Relaxed point defects in Bi3O4I (Pna21)

Each is one defect in a periodic cell, named by the atoms that it adds and removes. Nearby atoms may have rearranged, and its site needn't be the most stable one. Unless it was free, the lattice is the bulk crystal's, which may come from another functional.

One interstitial O atom (Bi48I16O65, charge -1, atomic moments summing to 0.9 μB), loosely relaxed in r2SCAN+rVV10:
129
Lattice="0 8.4709 0 0 0 16.5011 19.4307 0 0" pbc="T T T"
Bi 10.275 1.126 0.045
O 18.08 5.182 0.422
O 8.336 5.273 0.378
O 18.081 0.933 0.473
O 8.262 1.199 0.704
O 0.251 3.08 0.714
O 0.328 7.305 0.717
O 10.137 3.248 0.767
O 9.954 7.439 0.803
Bi 17.308 2.885 0.981
Bi 17.337 7.106 1.02
Bi 7.488 3.346 1.117
Bi 7.486 7.403 1.175
O 1.4 0.993 2.008
O 5.51 3.007 1.995
O 1.438 5.177 1.983
O 11.064 1.107 2.08
O 11.107 5.363 2.068
Bi 4.182 1.116 2.267
O 15.93 1.407 2.261
Bi 4.242 4.986 2.269
O 6.451 5.503 2.277
O 15.962 5.621 2.281
O 6.202 0.31 2.375
Bi 13.751 1.224 2.358
Bi 13.775 5.463 2.366
Bi 1.024 7.26 2.841
Bi 0.904 3.054 2.88
Bi 10.61 3.283 2.909
Bi 10.604 7.495 2.931
O 18.086 2.906 2.979
O 8.395 3.504 3.011
O 18.191 7.036 2.981
O 3.533 7.259 3.109
O 8.429 7.502 3.119
O 13.225 3.311 3.209
O 13.29 7.548 3.198
O 3.344 3.078 3.315
Bi 16.781 1.45 4.23
Bi 16.833 5.662 4.24
Bi 7.043 0.668 4.286
Bi 7.095 5.069 4.33
O 4.73 5.138 4.444
O 4.668 0.967 4.467
O 14.333 1.212 4.507
O 14.319 5.437 4.515
O 15.973 3.355 4.805
O 16 7.578 4.772
O 6.328 3.06 4.873
O 6.278 7.268 4.996
Bi 4.166 7.268 5.142
Bi 4.279 3.042 5.309
Bi 13.931 3.344 5.282
Bi 13.964 7.572 5.274
I 0.951 1.045 5.629
I 0.966 5.28 5.638
I 10.658 1.056 5.697
I 10.69 5.295 5.69
I 5.787 0.919 7.867
I 15.476 1.206 7.857
I 5.758 5.16 7.881
I 15.465 5.444 7.858
Bi 9 3.013 8.234
Bi 18.718 3.343 8.176
Bi 8.999 7.251 8.238
Bi 18.716 7.582 8.167
O 11.035 3.019 8.747
O 1.314 3.343 8.711
O 1.317 7.578 8.684
O 11.032 7.254 8.757
O 19.109 1.207 8.932
O 19.111 5.445 8.935
O 9.404 0.913 9.003
O 9.4 5.149 9.003
Bi 2.127 1.405 9.195
Bi 2.115 5.647 9.196
Bi 11.828 0.726 9.257
Bi 11.83 4.96 9.257
O 18.019 3.319 10.244
O 18.019 7.554 10.24
O 8.324 3.04 10.311
O 8.314 7.274 10.312
O 3.493 2.829 10.46
O 13.187 3.495 10.529
O 3.478 7.09 10.476
O 13.185 7.733 10.53
Bi 5.681 2.986 10.581
Bi 15.386 3.371 10.612
Bi 5.682 7.228 10.586
Bi 15.382 7.607 10.613
Bi 18.539 1.234 11.091
Bi 18.53 5.478 11.093
O 11.026 0.771 11.245
Bi 8.821 0.893 11.164
O 1.298 1.358 11.173
O 11.024 4.999 11.245
Bi 8.82 5.126 11.16
O 1.289 5.64 11.179
O 6.204 0.901 11.443
O 6.203 5.143 11.442
O 15.892 1.23 11.451
O 15.894 5.466 11.452
Bi 2.666 2.822 12.456
Bi 12.383 3.55 12.519
Bi 2.653 7.066 12.455
Bi 12.382 7.79 12.521
O 5.084 3.014 12.73
O 5.101 7.25 12.735
O 14.817 3.357 12.766
O 14.809 7.592 12.768
O 3.46 0.868 12.934
O 3.461 5.125 12.929
O 13.182 1.259 13.026
O 13.179 5.49 13.03
Bi 5.477 0.877 13.508
Bi 15.219 1.254 13.531
Bi 5.477 5.121 13.504
Bi 15.217 5.489 13.533
I 18.477 3.242 13.85
I 8.761 3.09 13.913
I 8.751 7.344 13.916
I 18.449 7.485 13.855
I 3.572 3.055 15.826
I 13.704 3.31 16.087
I 4.058 7.285 16.075
I 13.632 7.56 16.102
Bi 0.7 5.164 16.438
Bi 0.69 0.947 16.459
Bi 10.42 5.345 16.49

One interstitial I atom (Bi48I17O64, charge +1), loosely relaxed in r2SCAN+rVV10:
129
Lattice="0 8.4709 0 0 0 16.5011 19.4307 0 0" pbc="T T T"
O 18.233 0.869 0.418
O 8.558 1.196 0.429
O 18.235 5.104 0.41
O 8.561 5.435 0.423
O 0.422 2.991 0.471
O 0.425 7.225 0.461
O 10.176 3.312 0.633
O 10.176 7.547 0.634
Bi 17.409 2.8 0.91
Bi 7.781 3.473 0.901
Bi 17.413 7.034 0.907
Bi 7.777 7.705 0.904
O 1.573 5.095 1.723
O 1.526 0.873 1.795
O 11.292 1.194 1.94
O 11.289 5.429 1.941
O 6.421 0.686 2.231
O 16.12 1.394 2.238
O 6.445 4.934 2.221
O 16.118 5.626 2.233
Bi 13.917 1.259 2.35
Bi 13.915 5.493 2.349
Bi 4.258 0.826 2.372
Bi 4.278 5.062 2.351
Bi 1.097 7.172 2.534
Bi 1.086 2.98 2.55
Bi 10.789 3.334 2.803
O 18.361 7.068 2.846
Bi 10.788 7.571 2.803
O 18.35 2.85 2.851
O 8.597 3.431 2.9
O 8.594 7.671 2.901
O 3.775 2.983 3.219
O 13.434 3.352 3.195
O 3.792 7.202 3.215
O 13.43 7.588 3.194
Bi 7.318 0.669 4.187
Bi 16.949 1.436 4.206
Bi 7.32 4.899 4.188
Bi 16.947 5.673 4.201
O 4.872 0.858 4.513
O 14.565 1.25 4.491
O 4.926 5.093 4.491
O 14.561 5.483 4.49
O 6.573 2.968 4.837
O 16.193 3.381 4.766
O 16.188 7.618 4.753
O 6.578 7.218 4.852
Bi 4.532 2.97 5.279
Bi 14.136 3.382 5.266
Bi 4.534 7.183 5.283
Bi 14.134 7.618 5.263
I 10.833 1.13 5.569
I 10.834 5.366 5.57
I 1.109 5.188 5.719
I 0.998 8.009 5.745
I 0.997 2.307 5.87
I 5.572 0.892 7.929
I 15.381 1.246 7.87
I 5.594 5.121 7.932
I 15.356 5.482 7.874
Bi 8.839 3.016 8.149
Bi 8.84 7.251 8.149
Bi 18.443 3.401 8.491
Bi 18.441 7.609 8.495
O 10.86 3.024 8.697
O 10.86 7.261 8.698
O 9.238 0.914 8.897
O 9.239 5.149 8.898
O 1.053 3.404 9.021
O 1.053 7.609 9.017
Bi 11.662 0.737 9.182
O 18.89 1.256 9.171
Bi 11.661 4.973 9.183
O 18.882 5.491 9.205
Bi 1.884 1.457 9.45
Bi 1.892 5.679 9.469
O 8.128 3.036 10.208
O 8.13 7.271 10.209
O 17.795 3.35 10.534
O 12.999 3.546 10.501
O 17.798 7.589 10.542
O 13.001 7.783 10.5
Bi 15.19 3.395 10.634
Bi 15.192 7.631 10.634
O 3.293 2.842 10.665
Bi 5.499 2.983 10.657
O 3.294 7.086 10.676
Bi 5.497 7.22 10.661
Bi 8.65 0.897 11.062
Bi 8.648 5.133 11.062
O 10.843 0.797 11.174
O 10.841 5.032 11.176
Bi 18.331 1.272 11.361
O 1.114 1.4 11.436
Bi 18.331 5.508 11.38
O 6.023 0.889 11.479
O 15.695 1.25 11.475
O 6.021 5.124 11.48
O 15.694 5.485 11.474
O 1.112 5.635 11.458
Bi 12.154 3.577 12.471
Bi 12.155 7.813 12.47
Bi 2.563 2.814 12.679
Bi 2.562 7.051 12.688
O 4.976 3.001 12.825
O 14.58 3.372 12.764
O 4.982 7.236 12.831
O 14.581 7.608 12.764
O 12.925 1.265 13.104
O 12.925 5.501 13.104
O 3.36 0.866 13.165
O 3.36 5.101 13.166
Bi 14.975 5.505 13.55
Bi 5.427 0.871 13.582
Bi 14.976 1.27 13.55
Bi 5.427 5.104 13.582
I 8.662 3.092 13.835
I 8.665 7.33 13.833
I 18.197 3.262 13.978
I 18.208 7.51 13.98
I 13.765 3.346 16.148
I 13.768 7.582 16.149
Bi 0.78 0.858 16.237
I 4.065 2.982 16.161
Bi 0.773 5.086 16.202
I 4.06 7.228 16.16
Bi 10.582 1.21 16.38
Bi 10.585 5.447 16.38

One interstitial I atom (Bi48I17O64, charge -1), loosely relaxed in r2SCAN+rVV10:
129
Lattice="0 8.4709 0 0 0 16.5011 19.4307 0 0" pbc="T T T"
O 8.405 1.223 0.297
O 8.407 5.46 0.373
O 18.137 0.895 0.498
O 18.136 5.139 0.491
O 10.037 3.325 0.587
O 10.054 7.569 0.57
O 0.318 3.031 0.695
O 0.329 7.262 0.738
Bi 7.612 3.497 0.837
Bi 7.616 7.764 0.83
Bi 17.312 2.847 0.919
Bi 17.329 7.079 0.971
O 11.113 1.214 1.89
O 11.117 5.438 1.891
O 1.428 0.902 2.041
O 1.431 5.16 2.026
O 6.272 0.726 2.153
O 15.925 1.411 2.166
O 6.262 4.869 2.171
O 15.953 5.634 2.221
Bi 13.752 1.27 2.264
Bi 13.768 5.499 2.28
Bi 4.074 0.866 2.365
Bi 4.069 5.065 2.361
Bi 10.631 3.336 2.744
Bi 10.647 7.583 2.728
O 8.417 3.368 2.829
O 8.465 7.747 2.791
O 18.093 2.89 2.91
Bi 0.856 3.001 2.896
Bi 0.895 7.226 2.907
O 18.142 7.081 2.954
O 13.223 3.361 3.115
O 13.245 7.59 3.107
O 3.655 7.235 3.201
O 3.585 3.008 3.254
Bi 7.208 0.732 4.097
Bi 7.17 4.878 4.125
Bi 16.724 1.452 4.188
Bi 16.747 5.669 4.234
O 14.256 1.254 4.429
O 14.273 5.484 4.442
O 4.772 0.904 4.484
O 4.795 5.088 4.471
O 15.917 3.396 4.701
O 6.542 7.238 4.698
O 15.925 7.616 4.692
O 6.415 2.992 4.851
Bi 13.885 3.382 5.203
Bi 4.508 7.205 5.23
Bi 13.897 7.621 5.198
Bi 4.368 2.975 5.297
I 0.374 1.099 5.443
I 10.637 1.15 5.513
I 0.677 5.056 5.513
I 10.634 5.383 5.511
I 2.401 7.645 7.593
I 15.557 5.413 7.75
I 15.547 1.183 7.753
I 5.864 1.043 7.947
I 5.748 5.205 7.956
Bi 8.955 3.099 8.129
Bi 8.931 7.337 8.112
Bi 18.791 3.165 8.361
O 10.991 3.103 8.65
O 10.976 7.331 8.569
Bi 18.903 7.458 8.623
O 1.458 3.186 8.761
O 9.363 0.995 8.887
O 9.361 5.24 8.872
Bi 11.822 5.03 9.129
O 19.134 5.197 9.11
Bi 11.792 0.749 9.177
O 19.339 1.081 9.306
Bi 2.175 1.495 9.827
Bi 2.136 5.341 9.766
O 8.255 3.141 10.206
O 8.266 7.356 10.197
O 17.958 3.174 10.406
O 13.182 3.61 10.39
O 0.734 7.072 10.394
O 17.624 7.535 10.382
O 13.018 7.727 10.426
Bi 15.402 3.384 10.524
Bi 15.337 7.556 10.492
Bi 5.643 7.296 10.692
Bi 5.634 3.135 10.753
O 3.395 3.249 10.823
O 3.481 6.971 10.792
Bi 8.768 0.981 11.032
Bi 8.823 5.219 11.028
O 11.005 5.078 11.112
O 10.94 0.819 11.152
Bi 18.642 5.528 11.285
O 15.836 1.206 11.386
Bi 18.431 1.235 11.36
O 15.85 5.444 11.396
O 6.133 1.003 11.517
O 6.199 5.255 11.55
O 1.121 1.822 11.651
O 1.321 4.857 11.733
Bi 12.35 3.551 12.365
Bi 12.291 7.761 12.411
O 14.725 3.343 12.667
O 14.726 7.571 12.67
Bi 2.501 3.205 12.822
Bi 2.786 7.247 12.779
O 13.078 1.243 12.944
O 5.233 3.154 12.909
O 5.126 7.339 12.892
O 3.481 0.978 12.978
O 13.089 5.484 12.99
O 3.544 5.254 13.347
Bi 15.108 1.228 13.441
Bi 15.135 5.481 13.45
Bi 5.492 1.024 13.598
Bi 5.619 5.224 13.669
I 8.842 3.206 13.801
I 8.734 7.438 13.808
I 18.219 3.249 14.002
I 18.444 7.411 14.021
I 13.635 3.346 16.02
I 13.659 7.578 16.031
I 3.997 3.023 16.166
I 3.934 7.304 16.158
Bi 10.45 1.229 16.309
Bi 10.437 5.459 16.323
Bi 0.735 0.893 16.49
Bi 0.734 5.135 16.475

One interstitial Bi atom (Bi49I16O64, charge +3), loosely relaxed in r2SCAN+rVV10:
129
Lattice="0 8.4709 0 0 0 16.5011 19.4307 0 0" pbc="T T T"
Bi 10.799 5.317 0.211
Bi 10.597 1.065 0.279
O 18.097 0.96 0.428
O 18.153 5.175 0.451
O 8.659 5.286 0.482
O 0.341 3.102 0.617
O 0.326 7.318 0.623
O 8.53 1.078 0.835
Bi 17.311 2.896 0.982
O 10.178 3.228 1.014
Bi 17.343 7.099 0.988
O 10.169 7.381 1.009
Bi 7.896 3.499 1.372
Bi 7.848 7.03 1.383
O 1.621 5.237 1.848
O 1.417 0.997 1.913
O 6.146 0.974 1.93
Bi 3.909 0.992 2.2
Bi 4.133 5.236 2.246
O 11.194 1.077 2.32
O 16.039 1.412 2.324
O 6.546 5.286 2.294
O 11.335 5.315 2.292
O 16.108 5.6 2.329
Bi 13.877 1.181 2.526
Bi 13.937 5.408 2.519
Bi 0.939 3.099 2.765
Bi 0.959 7.285 2.769
O 18.186 2.921 2.938
O 3.55 3.143 3.035
O 18.211 7.133 2.951
O 3.565 7.32 3.033
Bi 10.846 3.26 3.234
Bi 10.826 7.395 3.219
O 8.655 3.688 3.309
O 8.627 6.956 3.313
O 13.389 3.264 3.379
O 13.382 7.472 3.375
Bi 6.9 0.99 4.091
O 4.647 1.001 4.3
Bi 16.957 1.399 4.265
Bi 16.971 5.634 4.296
O 4.651 5.24 4.384
Bi 7.172 5.243 4.401
O 6.242 3.098 4.523
O 14.525 1.159 4.638
O 14.573 5.392 4.639
O 6.239 7.393 4.568
O 16.197 7.549 4.939
O 16.208 3.295 4.969
Bi 4.216 3.142 5.129
Bi 4.208 7.333 5.137
Bi 14.162 7.529 5.447
I 1.105 1.043 5.473
Bi 14.169 3.299 5.459
I 1.074 5.282 5.491
I 10.481 1.043 5.79
I 10.882 5.289 5.859
I 5.852 0.975 7.503
I 5.663 5.202 7.606
I 15.32 1.179 8.028
I 15.317 5.42 8.027
Bi 18.494 3.333 8.082
Bi 18.514 7.564 8.099
Bi 8.952 3.021 8.331
Bi 8.952 7.267 8.332
O 1.121 3.327 8.499
O 1.125 7.567 8.591
O 18.949 1.201 8.81
O 18.95 5.426 8.82
O 10.96 3.025 8.884
O 10.958 7.267 8.884
Bi 1.925 1.391 8.975
Bi 1.934 5.595 8.973
O 9.283 0.924 9.12
O 9.286 5.16 9.119
Bi 11.758 0.72 9.44
Bi 11.763 4.952 9.442
O 3.333 2.887 10.224
O 17.88 3.308 10.17
O 3.355 6.998 10.243
O 17.887 7.538 10.177
Bi 5.521 3.045 10.303
Bi 5.531 7.221 10.306
O 8.204 3.051 10.403
O 8.203 7.278 10.401
O 13.06 3.47 10.702
O 13.061 7.718 10.701
Bi 15.26 3.351 10.754
Bi 15.262 7.587 10.755
Bi 18.412 1.228 10.998
O 1.163 1.411 10.988
Bi 18.423 5.448 11.002
O 1.198 5.519 11.009
O 5.994 0.944 11.108
Bi 8.685 0.895 11.231
Bi 8.691 5.129 11.22
O 6.032 5.176 11.167
O 10.868 0.742 11.398
O 10.874 4.971 11.401
O 15.783 1.212 11.58
O 15.788 5.445 11.583
Bi 2.467 2.882 12.186
Bi 2.482 7.038 12.201
O 4.935 3.075 12.449
O 4.936 7.287 12.451
Bi 12.286 3.527 12.695
Bi 12.282 7.77 12.693
O 3.234 0.938 12.785
O 14.69 3.339 12.919
O 3.274 5.175 12.94
O 14.689 7.573 12.918
Bi 5.274 0.928 13.129
O 13.082 1.24 13.189
Bi 5.345 5.161 13.248
O 13.077 5.473 13.205
Bi 15.139 1.234 13.655
Bi 15.138 5.471 13.658
I 18.445 3.232 13.795
I 18.446 7.464 13.795
I 8.402 3.021 14.278
I 8.421 7.421 14.265
I 4.208 3.085 15.968
I 4.197 7.346 15.967
Bi 6.698 0.998 16.205
Bi 0.656 0.957 16.335
I 13.627 3.239 16.276
Bi 0.713 5.19 16.326
I 13.628 7.493 16.284

One interstitial Bi atom (Bi49I16O64, charge +2, atomic moments summing to 0.7 μB), loosely relaxed in r2SCAN+rVV10:
129
Lattice="0 8.4709 0 0 0 16.5011 19.4307 0 0" pbc="T T T"
Bi 10.783 5.323 0.16
Bi 10.569 1.075 0.252
O 18.087 0.965 0.43
O 18.141 5.186 0.44
O 8.642 5.294 0.416
O 0.308 3.109 0.64
O 0.306 7.325 0.642
O 8.529 1.08 0.882
Bi 17.319 2.909 0.982
O 10.182 3.245 0.982
Bi 17.346 7.108 0.988
O 10.165 7.382 0.975
Bi 7.891 3.515 1.349
Bi 7.852 7.058 1.332
O 1.402 1.003 1.933
O 1.596 5.241 1.875
O 6.129 0.961 1.958
Bi 3.894 0.994 2.2
Bi 4.134 5.238 2.232
O 11.199 1.082 2.285
O 16.039 1.415 2.323
O 6.532 5.287 2.282
O 11.333 5.326 2.251
O 16.106 5.595 2.325
Bi 13.877 1.183 2.511
Bi 13.936 5.411 2.503
Bi 0.932 3.107 2.779
Bi 0.953 7.287 2.782
O 18.178 2.935 2.951
O 3.554 3.15 3.042
O 18.205 7.13 2.959
O 3.563 7.319 3.046
Bi 10.844 3.27 3.195
Bi 10.813 7.392 3.183
O 8.672 3.709 3.307
O 8.633 6.953 3.293
O 13.404 3.269 3.362
O 13.401 7.477 3.356
Bi 6.91 0.997 4.08
O 4.654 1.005 4.31
Bi 16.95 1.402 4.263
Bi 16.962 5.632 4.293
O 4.661 5.246 4.38
Bi 7.195 5.26 4.374
O 6.261 3.097 4.534
O 14.52 1.161 4.629
O 14.569 5.392 4.629
O 6.255 7.405 4.591
O 16.193 7.548 4.938
O 16.204 3.294 4.975
Bi 4.235 3.149 5.129
Bi 4.222 7.335 5.142
Bi 14.16 3.3 5.445
Bi 14.155 7.53 5.43
I 1.101 1.055 5.5
I 1.064 5.293 5.514
I 10.509 1.04 5.768
I 10.915 5.292 5.828
I 5.831 0.963 7.562
I 5.667 5.19 7.631
I 15.34 1.177 8.012
I 15.336 5.419 8.01
Bi 18.517 3.336 8.096
Bi 18.535 7.57 8.11
Bi 8.945 3.011 8.324
Bi 8.951 7.256 8.319
O 1.138 3.332 8.541
O 1.143 7.571 8.611
O 18.962 1.204 8.829
O 18.961 5.431 8.836
O 10.958 3.016 8.868
O 10.959 7.257 8.871
Bi 1.944 1.399 9.02
Bi 1.951 5.606 9.018
O 9.304 0.912 9.099
O 9.311 5.151 9.097
Bi 11.75 0.722 9.409
Bi 11.75 4.951 9.414
O 17.889 3.312 10.179
O 17.899 7.544 10.184
O 3.339 2.885 10.273
O 3.357 7.014 10.292
Bi 5.536 3.031 10.366
O 8.193 3.04 10.381
Bi 5.542 7.209 10.368
O 8.196 7.266 10.374
Bi 15.253 3.346 10.745
O 13.062 3.464 10.681
Bi 15.258 7.583 10.744
O 13.066 7.717 10.675
Bi 18.412 1.232 11.011
O 1.161 1.411 11.022
O 1.189 5.538 11.041
Bi 18.419 5.453 11.014
O 6.007 0.925 11.178
Bi 8.695 0.881 11.23
Bi 8.701 5.123 11.222
O 6.039 5.159 11.237
O 10.885 0.748 11.378
O 10.889 4.975 11.384
O 15.775 1.207 11.568
O 15.777 5.44 11.571
Bi 2.484 2.868 12.242
Bi 2.495 7.036 12.255
O 4.948 3.052 12.512
O 4.951 7.266 12.516
Bi 12.272 3.527 12.671
Bi 12.268 7.772 12.665
O 3.257 0.912 12.78
O 14.692 3.333 12.905
O 3.293 5.15 12.922
O 14.695 7.567 12.903
Bi 5.284 0.902 13.201
O 13.073 1.234 13.188
O 13.069 5.465 13.203
Bi 5.347 5.14 13.314
Bi 15.129 1.227 13.644
Bi 15.127 5.465 13.646
I 18.434 3.234 13.801
I 18.438 7.468 13.801
I 8.584 3.015 14.125
I 8.651 7.336 14.099
I 3.861 3.097 15.948
I 3.925 7.339 15.974
Bi 6.664 1.076 16.261
I 13.648 3.237 16.258
Bi 0.718 5.195 16.34
I 13.637 7.493 16.267
Bi 0.657 0.963 16.35

O in place of one I atom (Bi48I15O65, charge -1), loosely relaxed in r2SCAN+rVV10:
128
Lattice="0 8.4709 0 0 0 16.5011 19.4307 0 0" pbc="T T T"
Bi 10.432 5.395 0.005
Bi 0.808 5.161 0.138
O 18.148 5.152 0.444
O 18.118 0.934 0.547
O 8.413 1.163 0.463
O 8.396 5.392 0.5
O 0.262 3.013 0.792
O 10.066 3.263 0.756
O 0.285 7.332 0.773
O 10.04 7.505 0.767
Bi 17.313 2.929 0.968
Bi 7.569 3.472 1.024
Bi 17.337 7.076 0.958
Bi 7.623 7.719 1.035
O 1.625 0.959 1.884
O 11.136 1.142 2.064
O 1.51 5.154 2.124
O 11.098 5.379 2.075
O 15.954 5.537 2.21
O 6.318 0.744 2.294
Bi 4.089 0.883 2.35
O 16.027 1.383 2.304
O 6.223 4.868 2.266
Bi 13.842 1.208 2.4
Bi 3.909 5.11 2.365
Bi 13.779 5.43 2.36
Bi 10.629 3.286 2.908
O 18.086 7.025 2.936
Bi 10.647 7.535 2.92
Bi 0.78 2.809 3.009
O 18.011 3.156 2.983
O 8.427 3.417 2.996
Bi 0.766 7.577 3.029
O 8.445 7.684 3.025
O 3.572 2.993 3.23
O 13.292 3.298 3.202
O 3.597 7.278 3.217
O 13.284 7.517 3.201
O 19.331 0.955 3.955
Bi 17.02 1.389 4.231
Bi 7.063 4.916 4.219
Bi 16.794 5.548 4.198
Bi 7.094 0.686 4.282
O 4.627 0.894 4.538
O 14.207 1.181 4.542
O 4.607 5.122 4.52
O 14.368 5.408 4.492
O 6.29 7.217 4.812
O 16.028 7.548 4.758
O 6.289 2.996 4.854
O 16.03 3.312 4.878
Bi 4.246 3.002 5.283
Bi 13.993 3.294 5.29
Bi 4.251 7.221 5.274
Bi 14.007 7.551 5.272
I 10.591 1.055 5.692
I 0.922 5.301 5.704
I 10.637 5.3 5.684
I 5.792 0.906 7.894
I 15.482 1.202 7.914
I 5.754 5.14 7.895
I 15.535 5.45 7.901
Bi 9.004 3.014 8.225
Bi 18.713 3.378 8.223
Bi 9.004 7.251 8.225
Bi 18.706 7.578 8.22
O 1.339 3.336 8.674
O 1.337 7.6 8.653
O 11.034 3.018 8.755
O 11.034 7.253 8.757
O 9.405 0.914 8.997
O 19.131 1.221 8.951
O 9.405 5.149 8.993
O 19.134 5.461 8.999
Bi 11.829 4.962 9.248
Bi 2.114 5.671 9.238
Bi 11.829 0.725 9.254
Bi 2.123 1.426 9.284
O 8.303 3.042 10.302
O 18.041 3.34 10.288
O 8.306 7.278 10.302
O 18.039 7.56 10.28
O 13.189 3.505 10.534
O 3.469 7.105 10.535
O 13.185 7.738 10.538
O 3.47 2.843 10.557
Bi 5.679 2.99 10.635
Bi 15.379 3.383 10.64
Bi 5.678 7.228 10.629
Bi 15.377 7.618 10.641
Bi 18.518 1.26 11.137
Bi 8.822 5.128 11.149
O 11.019 0.773 11.24
Bi 8.822 0.892 11.151
O 1.285 1.405 11.248
O 11.02 5.007 11.234
Bi 18.529 5.494 11.167
O 1.293 5.657 11.229
O 6.187 0.897 11.476
O 15.899 1.24 11.49
O 6.189 5.131 11.475
O 15.901 5.475 11.488
Bi 12.372 3.554 12.523
Bi 2.669 7.05 12.53
Bi 12.373 7.79 12.529
Bi 2.679 2.821 12.556
O 5.097 3.009 12.787
O 14.795 3.366 12.788
O 5.093 7.245 12.779
O 14.789 7.602 12.791
O 3.462 0.871 13.035
O 13.165 1.266 13.023
O 3.467 5.107 13.016
O 13.165 5.5 13.019
Bi 5.499 0.873 13.553
Bi 15.193 1.264 13.564
Bi 5.499 5.117 13.551
Bi 15.191 5.498 13.562
I 8.766 3.118 13.896
I 18.45 3.251 13.861
I 8.742 7.346 13.902
I 18.413 7.506 13.855
I 3.986 3.033 16.085
I 13.638 3.312 16.071
I 4.025 7.262 16.103
I 13.628 7.541 16.072
Bi 0.694 0.927 16.43
Bi 10.454 1.169 16.495

O in place of one Bi atom (Bi47I16O65, charge +1), loosely relaxed in r2SCAN+rVV10:
128
Lattice="0 8.4709 0 0 0 16.5011 19.4307 0 0" pbc="T T T"
Bi 10.447 1.242 0.013
Bi 10.448 5.466 0.018
O 18.11 0.895 0.457
O 8.401 1.238 0.478
O 18.114 5.131 0.465
O 8.405 5.471 0.486
O 0.329 3.032 0.719
O 0.327 7.268 0.711
O 10.049 3.339 0.781
O 10.03 7.574 0.775
Bi 17.305 2.828 0.971
Bi 7.6 3.536 1.005
Bi 17.312 7.063 0.985
Bi 7.611 7.77 1.01
O 1.409 0.929 2.024
O 1.415 5.157 2.019
O 11.109 1.214 2.097
O 11.114 5.451 2.093
O 6.249 0.777 2.261
Bi 4.052 0.91 2.31
O 15.947 1.395 2.258
O 6.248 5.001 2.259
Bi 4.05 5.129 2.305
O 15.949 5.636 2.265
Bi 13.75 1.255 2.358
Bi 13.751 5.493 2.36
Bi 0.894 3.008 2.875
Bi 10.599 3.363 2.943
Bi 0.903 7.243 2.859
Bi 10.599 7.601 2.936
O 18.133 2.849 2.956
O 8.397 3.495 3.004
O 18.14 7.085 2.964
O 8.401 7.741 3.007
O 3.541 7.282 3.141
O 3.534 3.051 3.15
O 13.239 3.344 3.205
O 13.246 7.58 3.207
Bi 16.773 1.432 4.24
Bi 16.771 5.663 4.246
Bi 7.036 0.733 4.257
Bi 7.032 4.96 4.259
O 4.597 0.929 4.473
O 14.327 1.233 4.511
O 4.605 5.161 4.469
O 14.327 5.47 4.514
O 6.239 3.026 4.807
O 15.972 3.367 4.757
O 6.241 7.272 4.806
O 15.981 7.599 4.78
Bi 4.185 3.029 5.242
Bi 4.185 7.264 5.232
Bi 13.941 3.366 5.271
Bi 13.944 7.604 5.276
I 0.927 1.001 5.665
I 10.626 1.16 5.728
I 0.957 5.201 5.679
I 10.612 5.375 5.723
I 15.571 5.384 7.845
I 5.543 1.033 7.899
I 15.557 1.155 7.853
I 5.691 5.244 7.854
Bi 8.932 3.113 8.233
Bi 8.958 7.345 8.245
Bi 18.674 7.431 8.191
Bi 18.844 3.205 8.297
O 1.379 7.446 8.5
O 10.985 7.339 8.734
O 10.922 3.084 8.876
O 9.304 1.022 9.019
O 19.146 1.031 9.008
O 1.392 3.129 9.037
O 9.329 5.236 9.024
O 19.219 5.361 9.026
Bi 11.829 0.768 9.261
Bi 11.814 5.017 9.252
Bi 2.105 5.545 9.304
Bi 2.017 0.98 9.374
O 8.047 3.178 10.306
O 18.047 3.216 10.307
O 17.961 7.431 10.272
O 3.425 7.21 10.421
O 8.315 7.378 10.354
O 13.205 3.576 10.465
O 13.156 7.717 10.484
Bi 15.409 3.328 10.58
Bi 5.647 7.361 10.572
Bi 15.356 7.547 10.582
Bi 5.811 3.159 10.669
O 3.523 2.124 10.979
O 1.175 0.471 11.238
O 11.027 0.748 11.23
Bi 8.832 0.962 11.183
Bi 18.505 1.025 11.202
O 11.026 5.091 11.233
Bi 8.821 5.271 11.191
Bi 18.504 5.37 11.19
O 1.251 5.819 11.241
O 6.336 1.035 11.422
O 15.891 1.146 11.433
O 6.205 5.322 11.422
O 15.934 5.404 11.45
O 2.942 2.193 12.23
Bi 2.59 7.131 12.406
Bi 12.389 3.519 12.466
Bi 12.369 7.732 12.488
O 14.792 3.304 12.728
O 5.042 7.5 12.69
O 14.783 7.529 12.738
O 5.577 3.141 12.802
O 3.467 5.2 12.789
O 13.16 1.209 12.997
O 13.169 5.444 13.042
O 3.368 1.214 13.078
Bi 5.694 1.039 13.493
Bi 15.191 1.201 13.516
Bi 5.408 5.255 13.506
Bi 15.207 5.433 13.532
I 8.979 3.234 13.947
I 18.429 3.161 13.876
I 18.489 7.405 13.876
I 8.637 7.496 13.932
I 4.05 3.1 16.05
I 3.922 7.377 16.005
I 13.671 3.322 16.088
I 13.679 7.564 16.097
Bi 0.715 5.121 16.448
Bi 0.715 0.906 16.451
